Relaxed surfaces of HfSbSc (I4/mmm)

Miller indices refer to the conventional cell with roughly a = 4.2 Å, c = 15.9 Å. A slab's termination, or an adsorbate's site, needn't be the most stable one. Unless it was free, the lattice is the bulk crystal's, which may come from another functional.

A (112) slab (10 Hf, 10 Sb and 10 Sc atoms), relaxed in r2SCAN:
30
Lattice="5.873 0 0 0 8.424 0 0 0 27.2231" pbc="T T F"
Sb 0 2.103 7.407
Sc 2.936 2.508 7.862
Hf 1.432 7.987 8.151
Hf 4.441 7.987 8.151
Sc 0 4.894 8.58
Sb 2.936 5.381 8.558
Sb 2.936 1.047 10.322
Sc 0 1.555 10.416
Hf 1.477 6.895 10.872
Hf 4.396 6.895 10.872
Sc 2.936 3.85 11.254
Sb 0 4.317 11.459
Sb 0 0.015 13.018
Sc 2.936 0.507 13.219
Hf 1.468 5.865 13.612
Hf 4.405 5.865 13.612
Sc 0 2.799 14.004
Sb 2.936 3.291 14.205
Sb 2.936 7.413 15.764
Sc 0 7.88 15.969
Hf 1.46 4.835 16.351
Hf 4.413 4.835 16.351
Sc 2.936 1.751 16.807
Sb 0 2.259 16.901
Sc 2.936 6.835 18.644
Sb 0 6.349 18.666
Hf 1.504 3.742 19.072
Hf 4.369 3.742 19.072
Sc 0 0.798 19.361
Sb 2.936 1.203 19.816

A (001) slab (4 Hf, 4 Sb and 4 Sc atoms), relaxed in r2SCAN:
12
Lattice="4.1528 0 0 0 4.1528 0 0 0 28.3708" pbc="T T F"
Sc 0 0 7.737
Sb 2.076 2.076 7.982
Hf 2.076 0 10.222
Hf 0 2.076 10.222
Sb 2.076 2.076 12.443
Sc 0 0 12.985
Sc 2.076 2.076 15.386
Sb 0 0 15.927
Hf 2.076 0 18.149
Hf 0 2.076 18.149
Sb 0 0 20.389
Sc 2.076 2.076 20.633

A (100) slab (10 Hf, 10 Sb and 10 Sc atoms), relaxed in r2SCAN:
30
Lattice="4.1528 0 0 0 15.7913 0 0 0 23.3057" pbc="T T F"
Sb 0 2.153 7.424
Hf 2.076 7.896 7.447
Sb 0 13.639 7.424
Hf 2.076 0 7.516
Sc 0 5.238 7.579
Sc 0 10.553 7.579
Sc 2.076 2.719 9.518
Hf 0 7.896 9.54
Sc 2.076 13.072 9.518
Hf 0 0 9.598
Sb 2.076 5.693 9.564
Sb 2.076 10.098 9.564
Hf 2.076 0 11.653
Sb 0 2.231 11.653
Sc 0 5.205 11.653
Hf 2.076 7.896 11.653
Sc 0 10.586 11.653
Sb 0 13.56 11.653
Hf 0 0 13.708
Sb 2.076 5.693 13.741
Sb 2.076 10.098 13.741
Sc 2.076 2.719 13.787
Hf 0 7.896 13.766
Sc 2.076 13.072 13.787
Sc 0 5.238 15.727
Sc 0 10.553 15.727
Hf 2.076 0 15.789
Sb 0 2.153 15.882
Hf 2.076 7.896 15.859
Sb 0 13.639 15.882

A (116) slab (12 Hf, 12 Sb and 12 Sc atoms), relaxed in r2SCAN:
36
Lattice="5.873 0 0 0 11.83 0 0 0 26.9168" pbc="T T F"
Sc 0 3.713 7.788
Sb 2.936 3.942 7.789
Hf 1.44 6.428 8.644
Hf 4.433 6.428 8.644
Sb 0 8.995 9.108
Sc 2.936 1.486 9.558
Sc 2.936 9.148 9.716
Sb 0 1.614 9.811
Hf 1.476 4.183 10.546
Hf 4.397 4.183 10.546
Sb 2.936 6.722 11.246
Sc 0 10.883 11.374
Sc 0 7.138 11.559
Sb 2.936 11.273 11.769
Hf 1.469 2 12.488
Hf 4.404 2 12.488
Sb 0 4.551 13.162
Sc 2.936 8.745 13.358
Sc 2.936 4.877 13.559
Sb 0 9.071 13.755
Hf 1.469 11.622 14.429
Hf 4.404 11.622 14.429
Sb 2.936 2.35 15.148
Sc 0 6.485 15.357
Sc 0 2.739 15.543
Sb 2.936 6.9 15.671
Hf 1.476 9.44 16.371
Hf 4.397 9.44 16.371
Sb 0 0.179 17.106
Sc 2.936 4.474 17.201
Sc 2.936 0.306 17.359
Sb 0 4.627 17.808
Hf 1.44 7.194 18.273
Hf 4.433 7.194 18.273
Sb 2.936 9.681 19.128
Sc 0 9.909 19.129

A (114) slab (10 Hf, 10 Sb and 10 Sc atoms), relaxed in r2SCAN:
30
Lattice="5.873 0 0 2.9365 9.8404 0 0 0 25.3362" pbc="T T F"
Sc 5.873 4.452 7.685
Sb 2.936 4.71 7.684
Sb 2.936 0.068 7.99
Hf 4.434 7.305 8.047
Hf 7.312 7.305 8.047
Sc 5.873 0.331 8.539
Sc 2.936 2.438 9.762
Sb 5.873 2.821 10.125
Hf 4.399 5.467 10.342
Hf 7.347 5.467 10.342
Sb 2.936 8.101 10.533
Sc 5.873 8.547 10.76
Sc 5.873 0.681 12.192
Sb 2.936 1.085 12.485
Hf 1.468 3.706 12.668
Hf 4.405 3.706 12.668
Sb 5.873 6.328 12.851
Sc 2.936 6.732 13.144
Sc 5.873 8.707 14.577
Sb 2.936 9.153 14.803
Hf 1.463 1.946 14.994
Hf 4.41 1.946 14.994
Sb 2.936 4.592 15.212
Sc 5.873 4.975 15.574
Sc 2.936 7.082 16.797
Hf 1.497 0.108 17.289
Hf 4.376 0.108 17.289
Sb 5.873 7.345 17.346
Sb 5.873 2.703 17.652
Sc 2.936 2.961 17.651

A (323) slab (20 Hf, 20 Sb and 20 Sc atoms), relaxed in r2SCAN with the first 21 atoms held:
60
Lattice="10.2692 0 0 -1.0325 11.7848 0 0 0 26.2291" pbc="T T F"
Sb 9.254 10.308 11.325
Hf 4.618 8.088 11.415
Sb -0.017 5.867 11.506
Sc 2.105 0.545 12.001
Sc 1.254 8.529 11.955
Hf 6.298 10.43 11.978
Sb 3.376 3.208 12.45
Hf 9.01 0.987 12.541
Sb 3.342 10.552 12.632
Sc 5.645 1.429 13.081
Hf 0.42 3.329 13.103
Sc 5.464 5.23 13.126
Sb 6.735 7.892 13.575
Hf 2.099 5.672 13.666
Sb 7.733 3.451 13.757
Sc 9.004 6.114 14.206
Hf 3.779 8.014 14.228
Sc 8.822 9.914 14.251
Sb 0.857 0.792 14.7
Hf 5.458 10.356 14.791
Sb 0.822 8.136 14.882
Sc 7.163 5.371 7.805
Sb 8.389 8.059 7.838
Sb 9.498 3.626 8.071
Hf 3.863 5.634 8.233
Hf 5.469 8.052 8.568
Sc 0.301 6.275 8.726
Sc 0.166 10.051 8.757
Sb 2.562 0.905 8.988
Sb 2.499 8.26 9.089
Hf 7.103 10.37 9.214
Hf 9.898 1.097 9.609
Sc 4.611 2.984 9.769
Sc 3.794 10.866 9.75
Hf 1.332 3.407 10.152
Sb 6.921 1.144 10.269
Sb 5.909 5.603 10.32
Sc 8.21 3.81 10.82
Hf 2.942 5.753 10.866
Sc 7.973 7.647 10.861
Sc 2.916 2.846 15.388
Sc 2.088 10.789 15.364
Hf 8.183 0.98 15.473
Hf 9.93 3.363 15.781
Sb 5.2 1.037 15.947
Sb 4.173 5.494 15.941
Sc 6.5 3.628 16.432
Sc 6.222 7.552 16.446
Hf 1.196 5.586 16.666
Hf 2.898 8.003 17.024
Sb 7.525 10.126 17.083
Sb 8.513 5.727 17.249
Sc -0.402 8.374 17.439
Sc 0.389 0.374 17.536
Hf 4.515 10.287 17.589
Hf 8.895 2.877 18.215
Sb 1.6 3.034 18.16
Hf 7.118 0.742 18.266
Sc 3.839 1.162 18.431
Sb 1.591 10.32 18.376

A (211) slab (36 Hf, 36 Sb and 36 Sc atoms), relaxed in r2SCAN:
108
Lattice="9.286 0 0 -3.7144 15.9001 0 0 0 31.6004" pbc="T T F"
Sc 2.826 12.978 8.031
Sb 0.062 2.188 8.138
Sc -0.011 5.187 8.129
Sb 2.918 10.08 8.074
Hf -1.664 15.874 8.17
Hf 1.076 15.764 8.251
Sb 2.83 5.712 8.57
Sb 5.633 13.696 8.592
Hf 7.298 7.778 8.674
Hf 7.481 0.078 9.119
Sc 2.759 2.806 9.176
Sc 5.538 10.825 9.197
Hf 1.067 8.029 9.321
Sc 5.628 5.308 9.681
Sc -0.919 13.332 9.741
Sb 5.59 2.348 9.825
Sb -0.909 10.312 9.867
Hf 3.953 8.093 9.977
Hf 0.668 0.222 10.5
Sb 1.853 13.931 10.512
Sb -0.932 5.961 10.683
Sc 1.884 10.955 10.782
Sc 8.308 3.009 10.887
Hf 3.625 0.29 11.021
Hf 6.496 8.281 11.322
Sc 1.886 5.536 11.451
Sc 4.595 13.507 11.503
Sb 1.82 2.63 11.94
Sb 4.624 10.568 11.885
Hf 6.565 0.423 11.984
Hf -0.016 8.397 12.093
Sb 4.653 6.153 12.345
Sb -1.892 14.122 12.431
Sc 4.68 3.193 12.594
Sc -1.859 11.184 12.703
Hf 2.776 8.435 12.802
Hf -0.001 0.551 13.255
Sc 0.934 13.731 13.295
Sc 7.399 5.771 13.458
Sb 0.951 10.784 13.626
Sb 7.418 2.832 13.728
Hf 2.825 0.63 13.925
Hf 5.474 8.59 14.036
Sb 0.945 6.415 14.16
Sb 3.701 14.357 14.234
Sc 3.717 11.426 14.549
Sc 0.91 3.483 14.635
Hf 5.57 0.73 14.768
Hf -0.92 8.715 14.889
Sc 3.72 5.988 15.168
Sc -2.802 13.956 15.27
Sb 3.739 3.039 15.475
Hf 1.98 8.808 15.639
Sb 6.491 11.007 15.555
Hf 8.234 0.878 15.961
Sb 0.009 14.579 16.046
Sb 6.476 6.646 16.125
Sc 0.017 11.63 16.33
Sc 6.495 3.698 16.433
Hf 1.849 0.971 16.711
Hf 4.645 8.956 16.832
Sc 0.019 6.203 16.966
Sc 2.783 14.159 17.052
Sb -0.017 3.271 17.441
Sb 2.8 11.229 17.366
Hf 4.741 1.095 17.565
Hf -1.896 9.056 17.675
Sb 2.796 6.854 17.872
Sb 5.55 14.802 17.975
Sc 2.815 3.915 18.142
Hf 0.929 9.135 18.345
Sc 5.566 11.855 18.305
Hf 7.439 1.251 18.799
Sc -0.927 14.401 18.897
Sc 5.534 6.492 19.007
Sb -0.894 11.463 19.169
Sb 5.562 3.532 19.256
Hf 0.945 1.288 19.507
Hf 3.65 9.263 19.617
Sb -0.891 7.056 19.661
Sb 1.876 15.017 19.715
Sc -0.957 4.149 20.15
Sc 1.906 12.078 20.097
Hf 3.719 1.404 20.279
Hf 6.589 9.396 20.579
Sc 1.906 6.676 20.713
Sc 4.617 14.631 20.819
Sb 1.861 3.724 20.918
Hf 0.261 9.463 21.1
Sb 4.648 11.654 21.088
Hf 6.262 1.592 21.623
Sb -1.877 15.273 21.733
Sb 4.624 7.338 21.775
Sc 4.586 4.378 21.92
Sc -1.867 12.254 21.859
Hf -0.138 1.656 22.28
Sc 7.455 6.88 22.424
Sc 0.962 14.76 22.404
Hf 2.734 9.608 22.481
Hf 2.917 1.907 22.927
Sb 7.384 3.973 23.031
Sb 0.868 11.89 23.009
Hf 5.425 9.821 23.35
Hf -1.122 9.711 23.43
Sc 0.94 4.498 23.471
Sb 0.867 7.497 23.462
Sb 3.583 15.506 23.526
Sc 3.674 12.608 23.569

A (312) slab (16 Hf, 16 Sb and 16 Sc atoms), relaxed in r2SCAN with the first 20 atoms held:
48
Lattice="8.424 0 0 -4.0945 12.4778 0 0 0 24.6395" pbc="T T F"
Hf 6.889 2.952 10.377
Hf 4.841 9.19 10.377
Sc 2.787 6.443 10.575
Sb 5.332 0.368 10.662
Sb 1.045 1.725 11.386
Sc -0.505 8.127 11.473
Hf 5.865 5.38 11.672
Hf 3.818 11.619 11.672
Sc 3.811 2.633 11.871
Sb 2.261 9.035 11.958
Sb -2.026 10.392 12.682
Sc 0.519 4.317 12.769
Hf 6.889 1.569 12.967
Hf 4.841 7.808 12.967
Sc 0.74 11.3 13.166
Sb 3.285 5.224 13.253
Sb -1.003 6.582 13.977
Sc 1.542 0.506 14.064
Hf 5.865 3.998 14.263
Hf 3.818 10.237 14.263
Sb 1.963 0.746 7.474
Sc 0.5 6.954 7.791
Hf -1.327 4.22 7.909
Sb 3.296 8.088 7.97
Hf 4.862 10.655 8.005
Sc 4.722 1.558 8.157
Sb -0.97 9.346 8.714
Sc 1.524 3.296 8.945
Hf 5.866 6.855 8.939
Hf 7.845 0.694 8.978
Sb 4.341 4.252 9.234
Sc 1.826 10.297 9.308
Sb 0.006 5.533 10.169
Sc -1.551 11.949 10.172
Sb 4.324 1.417 14.471
Sc 1.786 7.478 14.467
Sc -1.591 9.13 15.331
Sb -0.012 2.697 15.405
Hf 6.887 0.094 15.701
Sc 2.806 3.653 15.695
Hf 4.909 6.255 15.661
Sb 1.205 10.081 15.925
Sc -0.392 5.391 16.483
Hf 3.798 8.772 16.634
Hf 5.656 2.729 16.73
Sb -3.061 11.34 16.669
Sc -0.265 12.473 16.849
Sb 2.366 6.203 17.166

A (110) slab (10 Hf, 10 Sb and 10 Sc atoms), relaxed in r2SCAN with the first 12 atoms held:
30
Lattice="5.873 0 0 -2.9365 7.8956 0 0 0 28.2142" pbc="T T F"
Sb 2.936 2.207 11.905
Sc 0 2.738 11.905
Sc 2.936 5.158 11.905
Sb 0 5.689 11.905
Hf 1.468 0 13.373
Hf 4.405 0 13.373
Sb 0 2.207 14.841
Sc 2.936 2.738 14.841
Sc 0 5.158 14.841
Sb 2.936 5.689 14.841
Hf 1.468 0 16.309
Hf 4.405 0 16.309
Hf 1.509 0 7.599
Hf 4.364 0 7.599
Sb 0 2.266 8.885
Sb 2.936 5.63 8.885
Sc 2.936 2.629 9.004
Sc 0 5.266 9.004
Hf 1.452 0 10.439
Hf 4.421 0 10.439
Sb 2.936 2.186 17.754
Sc 0 2.737 17.808
Sc 2.936 5.159 17.808
Sb 0 5.709 17.754
Hf 1.471 0 19.339
Hf 4.402 0 19.339
Sc 2.936 2.793 20.529
Sc 0 5.103 20.529
Sb 0 2.181 20.809
Sb 2.936 5.714 20.809

A (301) slab (16 Hf, 16 Sb and 16 Sc atoms), relaxed in r2SCAN with the first 18 atoms held:
48
Lattice="4.1528 0 0 -2.0764 23.7778 0 0 0 25.7742" pbc="T T F"
Sc 0 4.776 10.901
Hf 2.076 7.503 11.14
Sc 0 10.23 11.379
Sb 0 13.17 11.637
Hf 2.076 15.368 11.83
Sb 0 17.567 12.022
Sc 0 20.507 12.28
Hf 2.076 23.234 12.519
Sc 2.076 2.183 12.758
Sb 2.076 5.123 13.016
Hf 0 7.322 13.209
Sb 2.076 9.52 13.401
Sc 2.076 12.46 13.659
Hf 0 15.187 13.898
Sc 2.076 17.914 14.137
Sb 2.076 20.854 14.395
Hf 0 23.052 14.588
Sb 0 1.473 14.78
Sb 0 13.764 7.461
Hf 2.076 15.81 7.691
Sb 0 17.963 7.809
Sc 0 20.981 8.225
Hf 2.076 23.614 8.336
Sc 2.076 2.466 8.708
Sb 2.076 5.527 8.832
Hf 0 7.669 9.072
Sb 2.076 9.814 9.206
Sc 2.076 12.83 9.392
Hf 0 15.622 9.801
Sc 2.076 18.291 9.98
Sb 2.076 21.237 10.253
Hf 0 23.431 10.424
Sb 0 1.832 10.645
Sc 0 4.43 15.093
Hf 2.076 7.135 15.272
Sc 0 9.833 15.579
Sb 0 12.805 15.76
Hf 2.076 14.991 15.983
Sb 0 17.197 16.138
Sc 0 20.225 16.398
Hf 2.076 22.851 16.688
Sc 2.076 1.735 16.797
Sb 2.076 4.795 17.239
Hf 0 6.953 17.344
Sb 2.076 9.092 17.62
Sc 2.076 12.185 17.719
Hf 0 14.806 18.083
Sc 2.076 17.338 18.178

A (301) slab (32 Hf, 32 Sb and 32 Sc atoms), relaxed in r2SCAN:
96
Lattice="4.1528 0 0 0 47.5555 0 0 0 26.0319" pbc="T T F"
Hf 0 0.406 7.583
Sc 2.076 2.902 7.864
Sb 2.076 5.956 7.912
Sb 0 29.918 8.004
Hf 0 8.074 8.196
Sb 2.076 10.214 8.298
Sc 0 27.108 8.273
Hf 2.076 31.993 8.341
Sb 0 34.098 8.413
Sc 2.076 13.221 8.706
Hf 0 15.833 8.793
Sc 0 37.118 8.751
Hf 2.076 39.727 8.829
Sc 2.076 18.438 9.133
Sc 0 42.313 9.133
Sb 2.076 21.493 9.205
Sb 0 45.399 9.177
Hf 0 23.578 9.539
Hf 2.076 0.056 9.569
Sb 2.076 25.755 9.615
Sb 0 2.269 9.832
Sc 0 5.222 9.966
Sc 2.076 28.927 10.069
Hf 2.076 7.897 10.281
Hf 0 31.732 10.407
Sc 0 10.555 10.463
Sc 2.076 34.43 10.55
Sb 0 13.486 10.738
Sb 2.076 37.377 10.778
Hf 2.076 15.673 10.889
Hf 0 39.567 10.925
Sb 0 17.847 11.088
Sb 2.076 41.753 11.11
Sc 0 20.808 11.257
Sc 2.076 44.713 11.294
Hf 2.076 23.479 11.58
Hf 0 47.389 11.575
Sc 0 26.336 11.736
Sc 2.076 2.554 11.94
Sb 2.076 5.513 12.109
Sb 0 29.285 12.246
Hf 0 7.694 12.36
Hf 2.076 31.498 12.43
Sb 2.076 9.892 12.563
Sb 0 33.767 12.614
Sc 2.076 12.834 12.793
Sc 0 36.722 12.825
Hf 0 15.489 13.001
Hf 2.076 39.388 13.031
Sc 2.076 18.155 13.206
Sc 0 42.043 13.239
Sb 2.076 21.11 13.418
Sb 0 44.985 13.469
Hf 0 23.379 13.602
Hf 2.076 47.183 13.672
Sb 2.076 25.592 13.786
Sb 0 1.808 13.923
Sc 0 4.767 14.092
Sc 2.076 28.541 14.296
Hf 2.076 7.488 14.457
Hf 0 31.398 14.451
Sc 0 10.164 14.738
Sc 2.076 34.069 14.775
Sb 0 13.124 14.922
Sb 2.076 37.03 14.944
Hf 2.076 15.31 15.107
Hf 0 39.204 15.143
Sb 0 17.5 15.254
Sb 2.076 41.391 15.293
Sc 0 20.447 15.482
Hf 2.076 23.145 15.625
Sc 2.076 44.322 15.569
Hf 0 46.98 15.75
Sc 0 25.95 15.963
Sc 2.076 2.1 16.066
Sb 2.076 5.053 16.2
Sb 0 29.122 16.417
Hf 0 7.265 16.463
Hf 2.076 31.299 16.493
Sb 0 33.384 16.827
Sb 2.076 9.478 16.854
Sc 2.076 12.564 16.899
Sc 0 36.439 16.899
Hf 0 15.15 17.203
Hf 2.076 39.044 17.239
Sc 2.076 17.759 17.281
Sc 0 41.656 17.326
Sb 2.076 20.779 17.619
Hf 0 22.884 17.691
Sb 0 44.663 17.734
Sc 2.076 27.769 17.759
Hf 2.076 46.803 17.836
Sb 2.076 24.959 18.028
Sb 0 1.365 18.12
Sc 0 4.42 18.168
Hf 2.076 6.915 18.449
